Relaxed point defects in CdGe3O7 (C2)

Each is one defect in a periodic cell, named by the atoms that it adds and removes. Nearby atoms may have rearranged, and its site needn't be the most stable one. Unless it was free, the lattice is the bulk crystal's, which may come from another functional.

Cd in place of one O atom (Cd9Ge24O55, charge +2), loosely relaxed in r2SCAN:
88
Lattice="4.7494 0 9.3225 6.756 8.2578 0.1224 -6.756 8.2578 -0.1224" pbc="T T T"
Ge -3.303 6.86 -0.04
Cd -3.468 10.139 -0.009
Ge -0.013 10.943 0.006
Cd 3.121 10.045 0.303
O -1.76 2.826 0.774
O -4.979 7.102 0.8
O 1.838 7.058 0.784
O -1.673 11.048 0.814
O 0.809 1.59 1.064
O -2.697 8.309 1.142
O 0.881 9.744 1.123
O 0.332 4.315 1.222
O -2.584 5.593 1.164
O 4.327 5.653 1.187
O 4.078 8.311 1.176
O 0.417 12.466 1.215
Ge -2.251 12.369 1.845
Ge 1.055 0.114 1.929
Ge 0.862 8.144 1.925
Ge 4.349 12.25 2.038
Cd -0.763 6.34 2.25
O 2.923 3.298 2.262
O 2.777 11.531 2.404
Ge 1.371 4.063 2.646
O 6.377 7.575 2.687
Ge 4.724 8.277 2.791
Ge 1.213 12.364 2.766
Ge -2.78 8.534 2.878
O -4.574 8.645 3.194
O 1.979 8.296 3.327
O -1.511 4.326 3.412
O 1.522 5.621 3.438
O -1.36 12.438 3.356
O -1.565 9.596 3.485
O 4.842 9.886 3.504
O 1.518 13.909 3.568
O 0.638 2.834 3.698
O -2.76 6.92 3.682
O 4.073 7.037 3.873
O 0.69 11.141 3.935
Cd 2.527 10.095 4.45
Ge 2.331 6.87 4.581
Ge -1.034 10.976 4.631
Cd 5.807 6.028 4.652
Ge 5.752 11.061 4.687
Ge 2.394 14.957 4.813
Cd 2.025 1.878 5.115
Cd -1.338 6.066 5.177
O 0.603 7.076 5.327
O 3.972 2.9 5.367
O 7.482 7.129 5.531
O 4.112 11.105 5.537
O -3.747 8.253 5.664
O 3.125 5.704 5.809
O 6.585 9.784 5.822
O 2.686 8.349 5.851
O 6.274 12.453 5.917
O 3.237 13.783 5.904
O 6.047 4.253 5.965
O -0.299 9.896 5.954
Ge 3.457 4.15 6.526
Ge 0.179 8.323 6.525
Ge 6.767 8.278 6.708
Ge 3.401 12.202 6.706
O 1.903 3.329 6.932
O 1.827 11.446 6.93
O -1.383 7.506 7.011
O 5.2 7.484 6.955
Ge 0.333 12.344 7.25
Ge 3.77 0.037 7.39
Ge 3.576 8.241 7.368
Ge 7.122 12.363 7.461
O 3.947 1.625 8.046
O 1.093 8.335 8.042
O 4.209 4.249 8.109
O 7.423 5.671 8.09
O 7.813 8.372 8.105
O 3.936 9.792 8.085
O 0.51 5.649 8.172
O 4.286 12.433 8.178
O 3.141 6.934 8.504
O 9.919 6.973 8.519
O 6.411 11.119 8.488
O 6.406 3.033 8.606
Cd 5.199 6.024 8.828
Cd 4.928 14.267 9.245
Ge 4.665 2.814 9.274
Ge 8.266 6.869 9.358

Cd in place of one O atom (Cd9Ge24O55, charge +4), loosely relaxed in r2SCAN:
88
Lattice="4.7494 0 9.3225 6.756 8.2578 0.1224 -6.756 8.2578 -0.1224" pbc="T T T"
Ge -0.016 2.83 0
Ge -3.254 6.855 -0.004
Cd -3.476 10.113 0.072
O -1.691 11.17 0.667
O 1.722 6.94 0.836
O -4.938 7.114 0.813
O -1.64 2.804 0.911
O 0.91 1.628 1.111
O 0.454 4.332 1.169
O -2.4 5.633 1.197
O 4.17 5.696 1.226
O -2.588 8.27 1.164
O 0.605 9.64 1.163
O 0.382 12.465 1.239
O 3.593 8.581 1.384
Ge 1.779 8.506 1.704
Ge -2.233 12.388 1.83
Ge 1.056 0.106 1.923
Ge 4.355 12.269 2.079
O 2.966 3.285 2.315
Cd -0.509 6.27 2.307
O 6.256 7.594 2.418
O 2.785 11.537 2.398
Ge 1.397 4.016 2.641
Ge 4.702 8.364 2.795
Ge 1.237 12.394 2.766
Ge -2.776 8.513 2.89
O -4.592 8.579 3.214
O -1.464 4.331 3.432
O 1.393 5.637 3.4
O 1.585 8.271 3.431
O -1.606 9.653 3.425
O -1.393 12.469 3.364
O 1.608 13.963 3.474
O 4.846 9.885 3.608
O 0.637 2.808 3.687
O -2.71 6.95 3.762
O 3.934 7.11 3.774
O 0.69 11.184 3.935
Cd 2.467 10.114 4.529
Ge 2.252 6.858 4.6
Ge -1.04 10.958 4.598
Ge 5.768 11.088 4.721
Cd 5.558 6.03 4.754
Ge 2.361 14.955 4.804
Cd 2.041 1.884 5.065
Cd -1.374 6.026 5.225
O 3.982 2.827 5.425
O 0.604 6.952 5.463
O 7.395 7.093 5.452
O 4.103 11.17 5.511
O 3.201 5.627 5.669
O -0.433 4.195 5.807
O 2.635 8.343 5.84
O 6.031 4.211 5.94
O -0.263 9.842 5.897
O 6.623 9.818 5.883
O 9.639 8.236 5.997
O 3.173 13.836 5.994
Ge 3.441 4.113 6.524
Ge 6.721 8.245 6.643
Ge 0.201 8.301 6.562
Ge 3.425 12.225 6.728
O 5.129 7.482 6.847
O 1.872 3.34 6.96
O 1.874 11.424 6.962
O -1.381 7.487 7.068
Ge 0.322 12.224 7.192
Ge -2.97 8.251 7.273
Ge 3.547 8.298 7.357
Ge 7.06 12.372 7.522
O 7.332 5.579 8.04
O 4.016 9.839 8.016
O 4.177 4.198 8.117
O 1.121 8.346 8.074
O 4.469 12.47 8.106
O 3.882 1.565 8.156
O 0.545 5.631 8.247
O 7.617 8.234 8.167
O 6.398 2.913 8.532
O 3.144 6.95 8.456
O 6.52 11.087 8.622
Cd 5.121 6.027 8.704
O 9.865 7.1 8.706
Cd 8.46 10.139 8.979
Ge 8.147 6.693 9.232
Ge 4.785 10.952 9.32
Cd 4.928 14.287 9.303

Cd in place of one O atom (Cd9Ge24O55, charge +3, atomic moments summing to 0.7 μB), relaxed in r2SCAN:
88
Lattice="4.7494 0 9.3225 6.756 8.2578 0.1224 -6.756 8.2578 -0.1224" pbc="T T T"
Ge -0.014 2.842 0
Ge -3.294 6.853 -0.019
Ge 0.046 10.937 0.01
Cd 0.135 14.274 0.002
Cd -3.478 10.123 0.054
O -1.67 11.113 0.71
O 1.831 6.904 0.837
O -4.977 7.089 0.818
O -1.642 2.833 0.906
O 0.891 1.625 1.085
O -2.67 8.282 1.129
O 0.452 4.334 1.165
O -2.48 5.633 1.171
O 4.273 5.659 1.157
O 0.672 9.634 1.153
O 0.412 12.44 1.232
O 3.605 8.619 1.413
Ge 1.786 8.458 1.728
Ge -2.237 12.363 1.826
Ge 1.051 0.114 1.911
Ge 4.365 12.307 2.076
O 2.944 3.295 2.265
Cd -0.502 6.453 2.3
O 6.256 7.605 2.416
O 2.812 11.549 2.448
Ge 1.39 4.05 2.642
Ge 4.707 8.37 2.808
Ge 1.241 12.363 2.769
Ge -2.785 8.459 2.87
O -4.605 8.623 3.184
O -1.457 4.335 3.434
O 1.478 5.634 3.425
O -1.665 9.629 3.446
O -1.415 12.442 3.367
O 1.666 8.282 3.467
O 1.491 13.923 3.549
O 4.866 9.882 3.632
O 0.641 2.834 3.691
O -2.831 6.907 3.763
O 3.974 7.086 3.772
O 0.67 11.12 3.888
Cd 2.471 10.123 4.547
Ge 2.29 6.855 4.615
Ge -1.046 10.938 4.587
Cd 5.604 6.016 4.733
Ge 5.768 11.1 4.718
Ge 2.319 14.929 4.839
Cd 2.058 1.892 5.035
Cd -1.348 6.051 5.115
O 3.988 2.828 5.446
O 0.633 6.94 5.475
O 7.377 7.117 5.472
O 4.105 11.166 5.528
O 3.245 5.65 5.703
O 2.678 8.339 5.844
O 6.066 4.196 5.908
O -0.267 9.824 5.878
O 6.633 9.836 5.886
O 6.29 12.47 5.932
O 9.61 8.246 5.999
O 3.169 13.835 6.019
Ge 3.45 4.124 6.533
Ge 0.176 8.282 6.555
Ge 6.721 8.274 6.665
Ge 3.426 12.226 6.737
O 5.154 7.475 6.9
O 1.873 3.364 6.958
O -1.408 7.477 7.016
O 1.874 11.415 6.962
Ge 0.321 12.226 7.183
Ge -2.975 8.276 7.253
Ge 3.568 8.281 7.365
Ge 7.054 12.383 7.509
O 7.334 5.579 8.02
O 4.018 9.821 8.041
O 4.214 4.214 8.11
O 1.075 8.342 8.07
O 4.436 12.456 8.135
O 3.871 1.581 8.152
O 0.502 5.651 8.215
O 7.645 8.247 8.165
O 3.113 6.937 8.443
O 6.397 2.909 8.514
O 6.516 11.086 8.594
O 9.88 7.121 8.69
Cd 5.094 6.054 8.809
Cd 8.443 10.149 9.01
Ge 8.183 6.672 9.2

Cd in place of one Ge atom (Cd9Ge23O56, charge -2), loosely relaxed in r2SCAN:
88
Lattice="4.7494 0 9.3225 6.756 8.2578 0.1224 -6.756 8.2578 -0.1224" pbc="T T T"
Ge -3.435 6.875 -0.043
Cd -0.018 6.062 0.116
Cd -3.557 10.128 0.079
Cd 3.034 10.083 0.32
O -1.768 2.774 0.686
O -5.123 7.05 0.754
O -1.725 11.06 0.77
O 1.924 6.407 0.891
O -2.76 5.52 1.032
O 0.849 1.521 1.074
O 4.499 5.62 1.101
O 0.838 9.987 1.087
O -2.996 8.311 1.171
O 0.376 12.532 1.228
O 0.158 4.187 1.326
O 3.825 8.243 1.256
Ge -2.272 4.045 1.834
Ge -2.289 12.361 1.814
Cd 1.185 8.149 1.996
Ge 7.679 8.272 2.108
O 2.828 3.423 2.209
O -0.658 7.119 2.315
O 2.909 11.486 2.354
O 6.143 7.482 2.472
Ge -2.054 8.133 2.64
Ge 1.311 4.217 2.673
Ge 1.352 12.268 2.655
Ge 4.443 8.205 2.918
O -4.875 8.337 3.336
O -1.567 4.19 3.427
O -1.495 12.359 3.366
O -1.793 9.645 3.489
O 5.074 9.742 3.524
O 1.535 13.803 3.545
O 1.55 5.647 3.645
O 2.567 8.4 3.571
O 0.658 2.945 3.752
O -2.764 6.946 3.754
O 0.655 11.098 3.804
O 4.191 6.744 3.96
Cd 6.101 5.919 4.372
Cd -0.871 6.028 4.462
Ge -1.054 10.956 4.573
Ge 2.51 6.885 4.749
Ge 5.729 10.997 4.7
Ge 2.371 15.112 4.679
Cd 2.187 1.881 4.777
Cd 2.23 10.11 4.894
O 0.728 7.286 5.27
O 3.999 2.901 5.431
O 4.073 11.112 5.534
O 7.451 7.036 5.582
O 3.184 13.921 5.846
O 6.078 4.231 5.919
O 6.614 9.768 5.868
O -0.22 9.885 5.867
O 6.197 12.506 5.884
O 2.985 5.69 6.046
O 2.918 8.31 5.971
O 9.55 8.356 5.985
Ge 3.468 4.117 6.608
Ge 0.036 8.283 6.551
Ge 3.401 12.372 6.594
Ge 6.799 8.23 6.716
O -1.5 7.431 6.784
O 1.837 11.505 6.821
O 1.897 3.302 6.928
Ge 0.384 4.185 7.246
O 5.288 7.4 7.178
Ge 3.748 0.049 7.322
Ge 7.095 4.153 7.358
Ge 3.744 8.24 7.486
O 7.724 5.664 7.932
O 4.185 1.609 7.963
O 0.515 5.776 7.988
O 0.914 8.377 8.066
O 3.964 9.848 8.08
O 4.206 12.503 8.135
O 4.275 4.262 8.155
O 7.651 8.338 8.241
O 6.415 11.281 8.457
O 3.043 7.049 8.587
O 9.88 7.155 8.593
O 6.449 3.133 8.657
Ge 4.706 2.768 9.296
Ge 4.723 11.046 9.281
Cd 4.721 14.293 9.316
Ge 8.202 6.788 9.351

Cd in place of one Ge atom (Cd9Ge23O56, charge -1, atomic moments summing to 0.9 μB), loosely relaxed in r2SCAN:
88
Lattice="4.7494 0 9.3225 6.756 8.2578 0.1224 -6.756 8.2578 -0.1224" pbc="T T T"
Ge -3.444 6.877 -0.031
Cd -0.09 6.049 0.13
Cd -3.549 10.125 0.1
Cd 3.097 10.115 0.249
O -1.745 2.773 0.706
O 1.918 6.412 0.835
O -5.122 7.035 0.79
O -1.706 11.057 0.79
O -2.699 5.541 1.039
O 0.849 9.917 1.01
O 0.859 1.529 1.095
O 4.498 5.622 1.082
O -3.002 8.306 1.182
O 0.389 12.508 1.216
O 0.201 4.195 1.311
O 3.726 8.235 1.293
Ge -2.277 4.046 1.84
Ge -2.287 12.369 1.818
Cd 1.216 8.136 1.987
Ge 7.672 8.273 2.118
O 2.835 3.424 2.202
O -0.629 7.149 2.295
O 2.898 11.492 2.314
O 6.114 7.505 2.454
Ge -2.045 8.14 2.64
Ge 1.316 4.202 2.684
Ge 1.36 12.296 2.657
Ge 4.426 8.215 2.944
O -1.545 4.191 3.42
O -4.896 8.333 3.358
O -1.496 12.376 3.369
O -1.78 9.66 3.467
O 5.043 9.761 3.522
O 1.54 13.818 3.547
O 1.57 5.689 3.567
O 2.554 8.395 3.58
O 0.664 2.945 3.768
O -2.754 6.954 3.757
O 0.653 11.086 3.757
O 4.195 6.755 3.986
Cd 6.106 5.938 4.373
Cd -0.873 6.029 4.459
Ge -1.048 10.96 4.561
Ge 5.728 10.991 4.701
Ge 2.375 15.128 4.685
Cd 2.19 1.882 4.79
Ge 2.508 6.878 4.761
Cd 2.211 10.118 4.902
O 0.731 7.236 5.293
O 4.011 2.882 5.447
O 4.069 11.115 5.524
O 7.463 7.004 5.628
O -0.184 9.872 5.834
O 6.095 4.227 5.901
O 6.61 9.752 5.862
O 6.194 12.502 5.886
O 3.168 13.943 5.874
O 2.956 5.652 6.03
O 2.889 8.311 5.979
O 9.552 8.359 5.989
Ge 0.053 8.278 6.548
Ge 3.47 4.1 6.617
Ge 3.417 12.379 6.58
Ge 6.786 8.222 6.722
O -1.492 7.432 6.772
O 1.845 11.535 6.823
O 1.898 3.288 6.967
Ge 0.381 4.18 7.249
O 5.274 7.408 7.203
Ge 3.771 0.06 7.31
Ge 7.08 4.128 7.35
Ge 3.73 8.253 7.485
O 4.169 1.613 7.978
O 0.489 5.749 8.033
O 7.612 5.663 8.007
O 0.89 8.373 8.082
O 3.94 9.864 8.075
O 4.205 12.511 8.132
O 4.298 4.256 8.152
O 7.658 8.333 8.242
O 6.397 11.254 8.438
O 6.457 3.092 8.635
O 3.017 7.058 8.571
O 9.904 7.181 8.609
Ge 4.723 2.762 9.301
Ge 8.249 6.818 9.339
Ge 4.709 11.059 9.259
Cd 4.753 14.288 9.304

Ge in place of one O atom (Cd8Ge25O55, charge +2), loosely relaxed in r2SCAN:
88
Lattice="4.7494 0 9.3225 6.756 8.2578 0.1224 -6.756 8.2578 -0.1224" pbc="T T T"
Ge -3.259 6.915 -0.032
Ge 3.36 6.87 0.138
Cd -3.58 10.102 0.24
O -1.699 11.102 0.708
O -4.945 7.042 0.772
O -1.723 2.749 0.856
O 1.553 7.081 0.913
O 0.876 9.843 1.049
O 0.84 1.51 1.143
O -2.436 5.517 1.087
O -2.734 8.287 1.186
O 3.804 8.341 1.249
O 0.262 12.528 1.221
O 0.419 4.302 1.323
O 4.076 5.66 1.314
Ge -2.135 12.396 1.846
Ge -5.7 8.223 1.862
Ge 0.731 8.337 1.96
Ge 4.186 12.174 1.988
Ge -0.633 5.711 2.227
O 2.642 11.479 2.336
O 3.043 3.278 2.367
O 6.26 7.421 2.429
Ge -1.702 8.364 2.645
Ge 1.514 4.03 2.736
Ge 4.707 8.232 2.741
Ge 1.096 12.398 2.768
O -1.502 4.302 3.261
O -4.786 8.346 3.345
O 1.757 8.302 3.419
O -1.267 12.535 3.377
O 1.722 13.9 3.399
O 1.485 5.581 3.549
O -1.889 9.874 3.526
O 4.911 9.79 3.561
O 0.691 2.806 3.717
O -2.525 7.088 3.67
O 3.966 7.062 3.843
O 0.68 11.11 3.918
Cd 2.549 10.105 4.412
Ge 2.274 6.909 4.634
Ge 2.415 15.131 4.577
Cd 2.397 1.844 4.742
Ge 5.835 10.942 4.75
Ge -1.005 11.005 4.688
Cd 5.563 6.04 4.859
Cd -1.335 6.071 5.141
O 4.13 11.185 5.442
O 4.039 2.999 5.489
O 7.468 6.945 5.522
O 0.608 7.023 5.477
O -0.455 4.192 5.73
O 3.182 5.718 5.837
O 2.696 8.384 5.836
O 3.236 13.89 5.776
O -0.315 9.83 5.933
O 6.701 9.771 5.87
O 6.147 4.239 6.001
O 9.631 8.263 5.979
Ge 3.388 4.167 6.63
Ge 6.847 8.195 6.613
Ge 0.126 8.301 6.62
Ge 3.403 12.325 6.594
O 5.209 7.49 6.858
O 1.876 11.51 6.933
O 1.873 3.297 6.951
O -1.446 7.479 7.074
Ge 0.367 4.168 7.293
Ge 3.631 8.299 7.32
Ge 0.357 12.314 7.324
Ge 10.428 8.198 7.54
O 4.051 9.84 7.99
O 3.832 1.52 8.141
O 0.607 5.7 8.116
O 1.066 8.391 8.105
O 4.327 12.501 8.065
O 4.189 4.189 8.202
O 7.656 8.255 8.165
O 7.305 5.622 8.256
O 3.163 7.014 8.472
O 6.444 11.263 8.544
O 6.382 2.934 8.61
O 9.807 6.951 8.632
Cd 5.126 6.054 8.762
Ge 4.733 11.007 9.244
Cd 4.934 14.3 9.204
Ge 4.666 2.679 9.289
Cd 8.034 10.073 9.318

Ge in place of one O atom (Cd8Ge25O55, charge +4), loosely relaxed in r2SCAN:
88
Lattice="4.7494 0 9.3225 6.756 8.2578 0.1224 -6.756 8.2578 -0.1224" pbc="T T T"
Ge -0.056 2.713 0.074
Cd 0.257 6.211 0.073
Cd 3.159 10.115 0.359
O -1.793 3.139 0.606
O -5.093 7.06 0.714
O 0.807 9.76 0.906
O -1.581 11.054 0.879
O -3.051 8.4 1.072
O 0.493 12.524 1.088
O 0.385 4.256 1.23
O 4.204 5.611 1.208
O 0.216 1.369 1.327
O 3.855 8.26 1.293
O -2.613 5.921 1.387
Ge -2.268 4.238 1.919
Ge -2.321 12.301 1.863
O -0.459 7.503 1.972
Ge 1.015 16.469 2.003
Ge 2.241 7.01 2.171
O 2.927 11.642 2.31
O 2.865 3.267 2.355
Ge -2.175 7.708 2.402
Ge 0.2 9.193 2.445
Ge 1.348 12.412 2.598
Ge 1.296 4.023 2.705
O 6.276 7.332 2.709
Ge 4.838 8.329 2.759
O 1.647 8.455 3.197
O -1.376 9.46 3.293
O -4.81 8.283 3.363
O -1.44 12.373 3.383
O -1.423 4.254 3.452
O 1.68 5.638 3.457
O 3.67 7.066 3.539
O 0.678 10.948 3.484
O 1.456 13.794 3.644
O 4.78 9.803 3.662
O 0.62 2.82 3.78
O -2.736 7.002 3.882
Ge -0.935 10.913 4.544
Cd 5.797 5.952 4.594
Cd 2.494 10.04 4.558
Ge 2.284 15.102 4.733
Cd 2.206 1.838 4.801
Ge 5.721 11.022 4.785
Cd -1.264 5.95 4.978
Ge 2.481 6.645 4.963
O 4.164 2.586 5.447
O 0.76 6.855 5.491
O 4.003 11.188 5.548
O 0.128 9.76 5.597
O 3.624 5.495 5.685
O 7.372 6.941 5.679
O 2.937 8.203 5.84
O 6.133 4.091 5.896
O 6.587 9.726 5.869
O 6.29 12.415 5.945
O 3.161 13.939 5.912
O 9.435 8.309 6.07
Ge 0.154 8.252 6.461
Ge 3.756 3.937 6.558
Ge 3.23 12.348 6.638
O 2.069 3.401 6.798
O -1.465 7.568 6.775
Ge 6.81 8.233 6.759
O 1.677 11.646 7.082
Ge 3.732 0.103 7.34
Ge 0.507 4.064 7.283
O 5.284 7.467 7.267
Ge 3.692 8.22 7.45
Ge 6.773 4.056 7.563
O 4.663 4.25 8.044
O 1.015 8.307 7.971
O 3.896 1.665 8.073
O 3.787 9.845 8.073
O 4.2 12.451 8.095
O 0.579 5.586 8.173
O 7.698 8.252 8.303
O 7.121 5.616 8.406
O 6.472 11.103 8.398
O 3.072 6.908 8.488
O 10 7.043 8.571
O 6.41 2.698 8.688
Cd 1.601 10.173 9.032
Cd 5.052 14.227 8.971
Ge 8.354 6.749 9.197
Ge 1.358 6.923 9.221
Ge 4.757 11.062 9.201

Ge in place of one O atom (Cd8Ge25O55, charge +6), loosely relaxed in r2SCAN:
88
Lattice="4.7494 0 9.3225 6.756 8.2578 0.1224 -6.756 8.2578 -0.1224" pbc="T T T"
Ge 0.069 10.958 0.047
Cd 0.166 14.3 0.02
Cd -3.489 10.191 0.093
O -1.681 11.15 0.69
O -1.66 2.682 0.81
O 1.768 6.903 0.849
O -4.962 7.169 0.789
O 0.902 1.703 1.118
O -2.596 8.258 1.115
O 0.35 4.289 1.202
O 0.632 9.628 1.194
O -2.194 5.432 1.298
O 4.21 5.739 1.262
O 0.334 12.477 1.264
O 3.572 8.618 1.402
Ge 1.758 8.453 1.752
Ge -2.167 12.422 1.807
Ge 1.072 0.165 1.928
Ge 4.277 11.892 2.147
O 2.989 3.376 2.318
Ge -0.675 5.451 2.251
O 2.647 11.422 2.394
O 6.271 7.687 2.459
Ge 1.403 3.953 2.647
Ge 4.709 8.458 2.776
Ge 1.163 12.397 2.796
Ge -2.718 8.465 2.859
O 0.837 5.648 3.225
O -4.54 8.607 3.181
O -1.51 4.28 3.412
O -1.643 9.68 3.417
O -1.378 12.487 3.36
O 1.681 13.946 3.427
O 1.666 8.296 3.509
O 4.855 10.069 3.479
O 0.649 2.81 3.744
O -2.668 6.907 3.732
O 4.013 7.256 3.867
O 0.64 11.197 3.971
Cd 2.405 10.213 4.604
Ge -1.092 10.979 4.594
Cd 5.6 6.042 4.692
Ge 2.381 7.121 4.787
Ge 5.807 11.024 4.845
Ge 2.411 14.905 4.782
Cd 2.092 1.835 5.068
Cd -1.282 6.088 5.21
O 3.946 2.892 5.394
O 7.436 7.042 5.418
O 3.134 5.616 5.524
O 0.701 7.014 5.548
O 4.125 11.166 5.53
O 5.991 4.246 5.941
O 2.746 8.493 5.936
O 6.639 9.746 5.887
O -0.32 9.9 5.923
O 9.665 8.189 5.955
O 6.314 12.467 5.955
O 3.243 13.828 5.987
Ge 3.412 4.167 6.499
Ge 6.763 8.154 6.625
Ge 0.133 8.364 6.576
Ge 3.457 12.234 6.762
O 1.858 3.376 6.937
O 5.153 7.441 6.867
O 1.883 11.441 6.937
O -1.375 7.46 7.076
Ge 0.324 12.245 7.152
Ge 3.657 8.338 7.438
Ge 3.768 16.441 7.366
Ge 7.074 12.416 7.553
O 3.885 1.541 8.033
O 7.349 5.579 8.034
O 4.096 9.887 8.041
O 4.152 4.214 8.102
O 7.636 8.189 8.145
O 1.069 8.457 8.068
O 4.478 12.486 8.146
O 0.591 5.649 8.316
O 3.111 6.95 8.428
O 6.392 2.995 8.551
Cd 5.129 6.033 8.724
O 9.872 7.098 8.725
O 6.542 11.147 8.665
Cd 8.412 10.077 8.879
Ge 4.696 2.74 9.178
Ge 8.159 6.672 9.241
Ge 1.428 7.027 9.209

Ge in place of one O atom (Cd8Ge25O55, charge -2), loosely relaxed in r2SCAN:
88
Lattice="4.7494 0 9.3225 6.756 8.2578 0.1224 -6.756 8.2578 -0.1224" pbc="T T T"
Ge 0.021 2.735 0.024
Ge 0.057 10.965 0.013
Cd 3.314 10.144 0.155
Cd -0.279 14.214 0.264
O -5.281 7.073 0.524
O -1.723 3.036 0.685
O 1.973 7.036 0.928
O 1.093 9.788 1.047
O -1.574 11.019 0.952
O -3.177 5.517 1.125
O 4.33 5.558 1.142
O 4.141 8.328 1.122
O 0.514 4.171 1.175
O 0.562 12.421 1.17
O 0.688 1.564 1.264
O -3.434 8.413 1.272
Ge -5.678 8.257 1.799
Ge -2.353 4.166 1.894
Ge -2.379 12.296 1.901
Ge 1.177 8.275 2.014
O 2.824 3.217 2.225
Ge -0.507 6.76 2.287
O 6.254 7.397 2.415
O 2.938 11.477 2.517
Ge -2.175 8.276 2.59
Ge 1.348 4.154 2.711
Ge 1.384 12.297 2.701
Ge 4.672 8.256 2.797
O 2.431 8.424 3.332
O -1.481 4.176 3.412
O 2.124 5.538 3.461
O -2.093 9.796 3.544
O 5.088 9.812 3.455
O 5.172 4.167 3.568
O 0.566 11.026 3.646
O 1.43 13.818 3.58
O -2.972 7.04 3.678
O 8.362 8.324 3.721
O 0.728 3.026 3.926
O 4.268 7.048 4.043
Cd 6.039 5.963 4.446
Cd 2.459 1.88 4.549
Ge -1.061 10.971 4.588
Cd -1.226 6.066 4.705
Ge 2.544 6.862 4.69
Ge 5.731 10.986 4.699
Ge 2.276 15.146 4.726
Cd 2.225 10.141 4.761
O 0.801 7.016 5.317
O 4.043 11.049 5.537
O 4.084 2.854 5.642
O -0.089 9.766 5.672
O 6.255 4.177 5.849
O 7.443 6.896 5.79
O 3.244 13.843 5.769
O 2.847 8.356 5.915
O 6.543 9.748 5.853
O 6.063 12.471 5.943
O 3.236 5.739 5.994
O 9.517 8.377 6
Ge 0.122 8.202 6.452
Ge 3.464 12.332 6.629
Ge 3.446 4.15 6.657
O -1.495 7.492 6.701
Ge 6.766 8.259 6.72
O 1.873 3.372 6.968
O 1.873 11.556 6.953
O 5.238 7.479 7.235
Ge 7.041 4.074 7.411
Ge 7.058 12.415 7.387
Ge 3.618 8.196 7.477
Ge 10.482 8.265 7.453
O 0.502 5.758 7.906
O 0.933 8.368 7.993
O 4.435 4.215 8.103
O 3.934 1.487 8.214
O 7.74 8.374 8.167
O 3.84 9.764 8.244
O 4.243 12.428 8.195
O 7.262 5.579 8.279
O 9.813 6.895 8.378
O 6.425 11.134 8.422
O 6.451 2.781 8.486
O 2.943 7 8.604
Cd 4.979 6.064 9.218
Ge 1.198 6.864 9.226
Cd 1.493 10.147 9.189
Ge 8.228 6.886 9.322

Ge in place of one O atom (Cd8Ge25O55, charge +3, atomic moments summing to 0.8 μB), loosely relaxed in r2SCAN:
88
Lattice="4.7494 0 9.3225 6.756 8.2578 0.1224 -6.756 8.2578 -0.1224" pbc="T T T"
Ge -3.249 6.907 -0.048
Ge 3.374 6.863 0.128
Cd -3.584 10.107 0.228
O -1.736 11.167 0.64
O -4.925 7.073 0.775
O -1.67 2.774 0.895
O 1.561 7.042 0.873
O 0.851 1.536 1.141
O -2.343 5.571 1.121
O -2.689 8.292 1.154
O 0.723 9.85 1.16
O 0.265 12.515 1.223
O 0.424 4.409 1.332
O 4.058 5.681 1.344
O 3.754 8.363 1.256
Ge -2.143 12.406 1.842
Ge -5.695 8.246 1.869
Ge 0.81 8.29 1.923
Ge 4.226 12.214 2.004
Ge -0.578 5.751 2.263
O 2.677 11.51 2.319
O 3.041 3.283 2.389
O 6.256 7.452 2.423
Ge 1.506 4.025 2.73
Ge -1.802 8.302 2.678
Ge 4.697 8.254 2.729
Ge 1.119 12.405 2.763
O -1.47 4.389 3.277
O -4.751 8.363 3.34
O -1.725 9.865 3.43
O -1.263 12.52 3.37
O 1.714 13.93 3.37
O 1.381 5.611 3.507
O 1.683 8.299 3.452
O 4.902 9.81 3.564
O 0.66 2.805 3.694
O -2.553 7.044 3.716
O 3.932 7.091 3.832
O 0.729 11.173 3.975
Cd 2.571 10.103 4.392
Ge 2.251 6.898 4.645
Ge 2.384 15.118 4.589
Ge -0.979 11.009 4.68
Cd 2.277 1.835 4.837
Cd 5.54 6.041 4.823
Ge 5.834 10.938 4.775
Cd -1.363 6.041 5.22
O 4.032 2.932 5.442
O 4.13 11.21 5.431
O 7.439 6.949 5.504
O 0.598 6.99 5.502
O -0.424 4.171 5.75
O 3.166 5.66 5.768
O 2.663 8.383 5.835
O 3.195 13.883 5.802
O -0.325 9.833 5.938
O 6.714 9.759 5.873
O 6.098 4.242 6.018
O 9.628 8.245 5.988
Ge 3.402 4.122 6.586
Ge 6.822 8.177 6.62
Ge 0.145 8.308 6.611
Ge 3.394 12.318 6.61
O 5.178 7.488 6.831
O 1.875 3.272 6.952
O 1.874 11.491 6.953
O -1.425 7.484 7.096
Ge 3.608 8.307 7.318
Ge 0.359 12.316 7.311
Ge 10.442 8.176 7.535
Ge 7.111 12.38 7.457
O 4.065 9.837 7.987
O 4.392 12.5 8.037
O 1.085 8.389 8.098
O 3.795 1.504 8.151
O 4.163 4.166 8.18
O 0.613 5.645 8.176
O 7.324 5.625 8.233
O 7.64 8.243 8.164
O 3.161 6.992 8.441
O 6.374 2.964 8.623
O 6.466 11.19 8.592
Cd 5.129 6.029 8.692
O 9.823 6.953 8.655
Cd 8.207 10.082 9.203
Ge 4.721 11.009 9.247
Cd 4.954 14.299 9.23
Ge 4.668 2.668 9.262
